Relaxed point defects in Mo2TeI2 (Cmcm)

Each is one defect in a periodic cell, named by the atoms that it adds and removes. Nearby atoms may have rearranged, and its site needn't be the most stable one. Unless it was free, the lattice is the bulk crystal's, which may come from another functional.

I in place of one Mo atom (I25Mo23Te12, charge -2, atomic moments summing to 0.9 μB), relaxed in r2SCAN+rVV10:
60
Lattice="9.2255 -3.6195 0 0 0 13.3515 -9.2255 -10.8584 0" pbc="T T T"
I 3.223 -4.838 0.281
I -2.954 -12.866 0.832
Mo -0.151 -12.768 0.773
I -6.536 -8.906 0.823
Mo 0.217 -5.928 0.795
I -2.855 -5.437 0.819
I 2.204 -7.87 0.916
Mo -7.876 -11.357 1.228
Mo 7.898 -4.285 1.23
Mo -1.445 -7.816 1.26
Te 0.151 -2.943 1.654
Te -0.189 -10.198 1.839
I -5.946 -12.081 3.349
I 5.998 -5.102 3.333
Te -0.045 -13.794 3.353
I -3.319 -8.536 3.438
Te 0.063 -6.624 3.466
I 3.402 -8.9 3.905
Te 0.041 -2.867 4.914
Te -0.09 -10.1 5.033
Mo 7.859 -4.217 5.426
Mo 1.339 -0.532 5.446
Mo 1.334 -7.852 5.542
Mo -1.392 -7.771 5.523
I -2.886 -12.728 5.856
I -6.478 -8.997 5.892
I 2.812 -5.463 5.867
I -2.797 -5.385 5.922
Mo -0.067 -12.768 5.962
Mo -0.007 -5.518 5.978
Mo -0.005 -1.71 7.398
Mo -0.069 -8.937 7.516
I 6.402 -5.473 7.464
I 2.815 -1.758 7.494
I -2.892 -8.965 7.571
I 2.728 -9.057 7.655
Mo -7.925 -10.274 7.923
Mo 7.815 -3.095 7.91
Mo -1.339 -6.603 7.97
Mo 1.318 -6.648 7.961
Te -0.105 -11.63 8.451
Te 0.031 -4.312 8.497
I 3.316 -5.809 9.858
I -6.052 -9.391 9.975
I -3.139 -5.764 10.027
I 5.883 -2.382 10.013
Te -0.015 -0.679 10.012
Te -0.079 -7.948 10.068
I 2.818 -9.37 11.434
Te -0.191 -11.527 11.689
Te 0.134 -4.455 11.771
Mo 1.557 -6.706 11.929
Mo -7.952 -10.165 12.119
Mo 7.824 -3.099 12.13
Mo -1.315 -6.705 12.159
I -2.951 -8.967 12.527
I 6.559 -5.575 12.488
I 2.876 -1.514 12.465
Mo 0.088 -1.697 12.586
Mo 0.1 -8.869 12.826

I in place of one Te atom (I25Mo24Te11, charge +1), relaxed in r2SCAN+rVV10:
60
Lattice="9.2255 -3.6195 0 0 0 13.3515 -9.2255 -10.8584 0" pbc="T T T"
Mo -0.029 -12.775 0.72
Mo -0.007 -5.51 0.739
I -2.839 -12.69 0.794
I -6.445 -9.042 0.784
I -2.819 -5.402 0.819
I 2.806 -5.428 0.812
Mo -1.374 -7.775 1.24
Mo 1.333 -7.791 1.24
Mo 7.859 -4.189 1.232
Mo 1.336 -0.553 1.227
Te -0.038 -10.095 1.737
Te 0.001 -2.857 1.742
Te -0.013 -13.762 3.316
I 3.23 -8.576 3.331
I -3.274 -8.541 3.331
Te -0.009 -6.516 3.335
I 5.973 -4.98 3.317
I 3.241 -1.317 3.313
Te -0.024 -10.096 4.929
Te 0.005 -2.868 4.917
Mo -1.369 -7.783 5.432
Mo 1.342 -7.795 5.433
Mo 7.863 -4.19 5.412
Mo 1.348 -0.557 5.42
I -2.837 -12.688 5.838
Mo -0.022 -12.769 5.914
I -6.432 -9.043 5.856
Mo -0.007 -5.52 5.935
I -2.821 -5.416 5.859
I 2.808 -5.43 5.866
Mo -0.021 -8.927 7.403
Mo -0.008 -1.71 7.39
I -2.84 -9.016 7.478
I 2.795 -9.04 7.482
I 6.403 -5.435 7.452
I 2.805 -1.786 7.473
Mo -1.374 -13.924 7.885
Mo -7.9 -10.288 7.893
Mo -1.369 -6.655 7.909
Mo 1.344 -6.668 7.91
Te -0.039 -11.599 8.357
Te 0.001 -4.358 8.412
I -3.264 -13.165 10.013
I -6.022 -9.499 10.021
Te -0.022 -7.928 10.014
I -3.258 -5.871 10.013
I 3.24 -5.895 10.02
Te -0.024 -0.728 10
I -0.048 -11.591 11.579
Te 0 -4.361 11.599
Mo -7.901 -10.324 12.1
Mo 1.339 -6.662 12.116
Mo -1.369 -6.646 12.117
Mo 7.847 -3.103 12.105
I -2.842 -9.012 12.538
I 2.786 -9.039 12.535
I 6.402 -5.444 12.541
I 2.795 -1.795 12.526
Mo -0.028 -8.904 12.618
Mo -0.015 -1.727 12.613

I in place of one Te atom (I25Mo24Te11, charge -1), loosely relaxed in r2SCAN+rVV10:
60
Lattice="9.2255 -3.6195 0 0 0 13.3515 -9.2255 -10.8584 0" pbc="T T T"
Mo -0.012 -12.853 0.666
I -2.827 -12.718 0.733
I -6.42 -9.096 0.74
Mo 0.009 -5.555 0.719
I -2.808 -5.458 0.802
I 2.828 -5.469 0.799
Mo 7.925 -4.189 1.11
Mo 1.281 -0.569 1.114
Mo -1.341 -7.825 1.237
Mo 1.352 -7.831 1.236
Te -0.002 -10.151 1.726
Te -0.007 -2.889 1.695
I -6.013 -12.09 3.349
I -3.253 -8.584 3.341
I 3.26 -8.593 3.341
Te 0.01 -6.53 3.331
I 6.024 -4.846 3.351
I 0.014 -13.619 3.488
Te 0.01 -10.103 4.93
Te 0.008 -2.805 4.942
Mo -1.339 -7.794 5.433
Mo 1.356 -7.793 5.435
Mo -7.876 -11.341 5.528
Mo 7.898 -4.102 5.52
I -2.811 -12.628 5.947
Mo 0.005 -5.515 5.936
I -2.806 -5.425 5.86
I 2.82 -5.423 5.868
I -6.393 -9.011 5.968
Mo 0.012 -12.71 6.075
Mo 0.009 -8.967 7.398
Mo 0.004 -1.684 7.443
I -2.799 -9.045 7.481
I 2.822 -9.031 7.485
I 6.408 -5.397 7.51
I 2.82 -1.784 7.525
Mo -1.34 -6.676 7.909
Mo 1.345 -6.676 7.912
Mo -1.356 -13.883 8.004
Mo -7.861 -10.266 8.016
Te 0 -4.366 8.409
Te 0.007 -11.577 8.515
I -3.293 -13.102 9.996
I -5.924 -9.475 10.023
Te -0.001 -7.961 10.009
I -3.254 -5.926 10.008
I 3.259 -5.933 10.007
Te -0.003 -0.752 9.996
Te -0.009 -11.616 11.586
Te 0.005 -4.424 11.585
Mo -7.876 -10.32 12.019
Mo 7.862 -3.083 12.013
Mo -1.346 -6.712 12.109
Mo 1.351 -6.715 12.11
I 6.403 -5.47 12.416
I 2.808 -1.849 12.423
I -2.813 -9.071 12.548
I 2.817 -9.074 12.535
Mo -0.007 -1.763 12.52
Mo 0.001 -9.001 12.616
